Relaxed structures: Fm-3m ScS(100) on Fm-3m Co(100)

4 cells of ScS(100) on 9 of Co(100), with [01-1] along [011]; the film is strained by +0.9% and +0.9% in the plane and +0.0% along its normal. The learned potential PET-MAD placed the film on the substrate, for up to three pairs of terminations. DFT then relaxed up to 6 Å on each side of the interface, with the rest of the substrate held and the rest of the film rigid, and the same atoms of each slab alone.

The strained slab of Fm-3m ScS(100) alone (20 S and 20 Sc atoms), relaxed in r2SCAN+rVV10:
40
Lattice="7.4294 0 0 0 7.4294 0 0 0 24" pbc="T T F"
S 2.49 2.438 6.691
S 6.205 2.438 6.691
S 2.49 6.153 6.691
S 6.205 6.153 6.691
Sc 0.633 0.581 7.025
Sc 4.348 0.581 7.025
Sc 0.633 4.296 7.025
Sc 4.348 4.296 7.025
Sc 2.491 2.439 9.369
Sc 6.206 2.439 9.369
Sc 2.491 6.154 9.369
Sc 6.206 6.154 9.369
S 0.634 0.582 9.463
S 4.348 0.582 9.463
S 0.634 4.296 9.463
S 4.348 4.296 9.463
Sc 0.633 0.584 12.003
Sc 4.348 0.584 12.003
S 2.491 2.441 12.003
S 6.205 2.441 12.003
Sc 0.633 4.299 12.003
Sc 4.348 4.299 12.003
S 2.491 6.156 12.003
S 6.205 6.156 12.003
S 0.634 0.581 14.54
S 4.348 0.581 14.54
S 0.634 4.295 14.54
S 4.348 4.295 14.54
Sc 2.494 2.44 14.615
Sc 6.208 2.44 14.615
Sc 2.494 6.154 14.615
Sc 6.208 6.154 14.615
Sc 0.635 0.58 16.999
Sc 4.35 0.58 16.999
Sc 0.635 4.295 16.999
Sc 4.35 4.295 16.999
S 2.493 2.438 17.294
S 6.207 2.438 17.294
S 2.493 6.153 17.294
S 6.207 6.153 17.294
